Relaxed structures: In0.8125Ga0.1875As/Al0.625Ga0.375As0.25Sb0.75 on InP(001)

Each layer is strained to the substrate's lattice, and an alloy is one quasirandom cell.

A superlattice of the two layers (Al17As31Ga12In19Sb17), relaxed in r2SCAN:
96
Lattice="8.3226 0 0 0 8.3226 0 0 0 36.8441" pbc="T T T"
In 0.004 4.184 0.629
In 8.29 8.298 0.71
Ga 4.161 4.191 0.802
In 4.194 8.298 0.847
As 2.137 4.167 2.171
As 6.191 4.255 2.223
As 2.052 8.322 2.299
As 6.269 8.216 2.405
In 2.1 2.123 3.804
In 6.234 2.126 3.795
In 2.092 6.202 3.81
Ga 6.232 6.184 3.803
As 0.004 2.085 5.341
As 4.258 6.138 5.318
As 8.225 6.215 5.254
As 4.169 2.176 5.405
Ga 4.184 4.174 6.837
In 4.18 8.299 6.843
In 8.313 4.174 6.878
In 8.305 8.291 6.872
As 2.196 4.172 8.307
As 6.136 4.159 8.331
As 2.1 8.312 8.43
As 6.223 8.32 8.455
In 2.132 2.125 9.971
In 6.201 2.122 9.971
In 2.13 6.198 9.966
In 6.198 6.197 9.966
As 8.315 2.103 11.5
As -0.001 6.212 11.474
As 4.182 2.186 11.636
As 4.168 6.138 11.61
In 8.299 8.303 13.042
Ga 4.191 4.18 13.101
In 8.29 4.174 13.098
In 4.178 8.309 13.077
As 2.181 4.161 14.508
As 2.07 0.002 14.592
As 6.14 4.25 14.646
As 6.243 8.221 14.676
In 2.108 2.109 16.118
In 6.21 2.069 16.146
In 2.104 6.215 16.116
Ga 6.211 6.245 16.145
As 8.239 6.233 17.585
As 0.011 2.082 17.676
As 4.237 6.261 17.671
As 4.144 2.059 17.767
Al 4.183 4.18 19.036
Ga 8.285 4.179 18.977
Al 0.067 8.3 18.995
Al 4.077 8.301 19.112
Sb 2.034 4.185 20.55
As 2.023 8.296 20.524
Sb 6.275 4.163 20.643
Sb 6.283 8.316 20.575
Al 1.969 1.975 22.013
Al 1.969 6.347 22.061
Al 6.368 2.044 22.198
Al 6.369 6.275 22.211
As 0.063 2.041 23.602
Sb 4.116 2.038 23.578
As 0.055 6.28 23.627
Sb 4.125 6.284 23.605
Ga 0.04 4.152 24.969
Ga 0.079 0.008 25.075
Ga 4.146 4.152 25.102
Al 4.04 0.011 25.238
As 2.026 0.01 26.632
Sb 6.27 0.005 26.634
Sb 2.056 4.162 26.633
Sb 6.282 4.158 26.618
Ga 2.05 1.992 28.108
Al 2.054 6.358 28.108
Ga 6.26 2.069 28.218
Al 6.262 6.258 28.237
Sb 4.116 2.041 29.738
Sb 0.035 2.032 29.767
Sb 0.044 6.296 29.795
Sb 4.112 6.291 29.765
Ga 0.044 4.153 31.267
Al 4.128 4.157 31.306
Al 4.042 0.014 31.445
Al 0.102 0.012 31.459
Sb 6.281 4.156 32.84
Sb 6.236 0.012 32.932
Sb 2.052 4.149 32.918
As 2.068 0.018 32.963
Al 1.996 6.331 34.415
Al 2.002 1.998 34.469
Al 6.341 2.109 34.503
Al 6.338 6.22 34.479
As 0.009 2.051 35.921
As 0.021 6.272 35.872
Sb 4.175 2.154 36.009
Sb 4.151 6.174 35.952
